Relaxed surfaces of MoAgCsS4 (P4/n)

Miller indices refer to the conventional cell with roughly a = 8.2 Å, c = 5.8 Å. A slab's termination, or an adsorbate's site, needn't be the most stable one. Unless it was free, the lattice is the bulk crystal's, which may come from another functional.

A (100) slab (4 Ag, 4 Cs, 4 Mo and 16 S atoms), relaxed in r2SCAN+rVV10 with the first 12 atoms held:
28
Lattice="5.7335 0 0 0 8.1894 0 0 0 31.9724" pbc="T T F"
S 4.535 6.535 13.089
Mo 0 0 13.939
Ag 2.867 0 13.939
Cs 1.615 4.095 13.939
S 4.535 1.654 14.789
S 1.199 7.34 15.593
S 4.535 4.945 16.379
S 1.199 2.441 17.184
Cs 4.118 0 18.034
Mo 0 4.095 18.034
Ag 2.867 4.095 18.034
S 1.199 5.749 18.883
S 4.51 4.954 8.162
S 1.144 2.409 8.954
Ag 2.839 4.058 9.792
Mo 5.71 4.091 9.79
Cs 4.114 8.178 9.936
S 1.199 5.735 10.647
S 4.517 3.254 11.465
S 1.197 0.856 12.286
S 4.537 3.239 19.686
S 1.217 0.84 20.507
S 4.535 6.549 21.325
Cs 1.619 4.107 22.037
Mo 0.023 0.004 22.182
Ag 2.894 0.037 22.181
S 4.589 1.686 23.019
S 1.223 7.33 23.811

A (120) slab (6 Ag, 6 Cs, 6 Mo and 24 S atoms), relaxed in r2SCAN+rVV10:
42
Lattice="5.7335 0 0 0 18.3122 0 0 0 29.1985" pbc="T T F"
Cs 4.105 9.382 8.616
S 1.189 11.817 8.554
S 4.559 14.459 8.959
Ag 2.885 12.944 10.037
Mo 0.024 12.974 10.049
S 4.59 6.306 10.271
S 1.267 8.9 10.776
S 4.566 11.515 11.222
S 1.243 14.06 11.539
Mo 0.045 7.349 11.811
Ag 2.909 7.31 11.833
S 1.07 0.658 12.065
Cs 4.118 16.409 12.068
S 4.441 3.298 12.45
S 1.211 5.817 12.869
S 4.571 8.414 13.336
Ag 2.762 1.804 13.52
Mo 5.632 1.815 13.544
Cs 1.629 11.037 13.771
S 4.615 13.55 14.174
S 1.299 16.13 14.486
S 4.435 0.351 14.712
S 1.119 2.931 15.024
Cs 4.104 5.444 15.427
Mo 0.101 14.666 15.654
Ag 2.971 14.677 15.679
S 1.162 8.067 15.863
S 4.523 10.664 16.329
S 1.292 13.183 16.748
Cs 1.616 0.072 17.131
S 4.664 15.823 17.134
Mo 5.689 9.132 17.388
Ag 2.825 9.171 17.366
S 4.49 2.421 17.66
S 1.168 4.966 17.977
S 4.466 7.581 18.423
S 1.144 10.174 18.927
Mo 5.709 3.506 19.149
Ag 2.848 3.537 19.161
S 1.175 2.022 20.24
S 4.544 4.664 20.645
Cs 1.628 7.099 20.582

A (210) slab (6 Ag, 6 Cs, 6 Mo and 24 S atoms), relaxed in r2SCAN+rVV10 with the first 28 atoms held:
42
Lattice="5.7335 0 0 0 18.3122 0 0 0 29.2552" pbc="T T F"
Cs 4.118 1.831 11.881
S 4.535 5.473 11.909
S 4.535 9.128 11.86
Mo 0 10.987 11.881
Ag 2.867 10.987 11.881
S 4.535 12.847 11.901
S 4.535 16.501 11.852
S 1.199 0.028 13.732
S 1.199 3.683 13.684
Cs 1.615 7.325 13.712
S 1.199 10.967 13.74
S 1.199 14.621 13.692
Mo 0 16.481 13.712
Ag 2.867 16.481 13.712
S 4.535 1.803 15.523
Mo 0 3.662 15.543
Ag 2.867 3.662 15.543
S 4.535 9.176 15.515
Cs 4.118 12.819 15.543
S 4.535 5.522 15.564
S 4.535 16.461 15.572
S 1.199 14.67 17.346
Cs 1.615 0 17.374
S 1.199 3.642 17.403
S 1.199 7.297 17.354
Mo 0 9.156 17.374
Ag 2.867 9.156 17.374
S 1.199 11.016 17.395
S 4.487 5.477 8.188
Cs 4.044 9.02 8.567
S 1.134 3.561 10.028
Mo 5.704 5.439 10.029
S 1.198 7.291 10.044
S 1.182 10.977 9.997
Ag 2.835 5.399 10.076
S 4.536 12.852 19.211
Mo 0.029 14.704 19.226
Ag 2.898 14.744 19.179
S 4.599 16.582 19.227
S 4.551 9.166 19.258
Cs 1.69 11.123 20.688
S 1.247 14.667 21.067
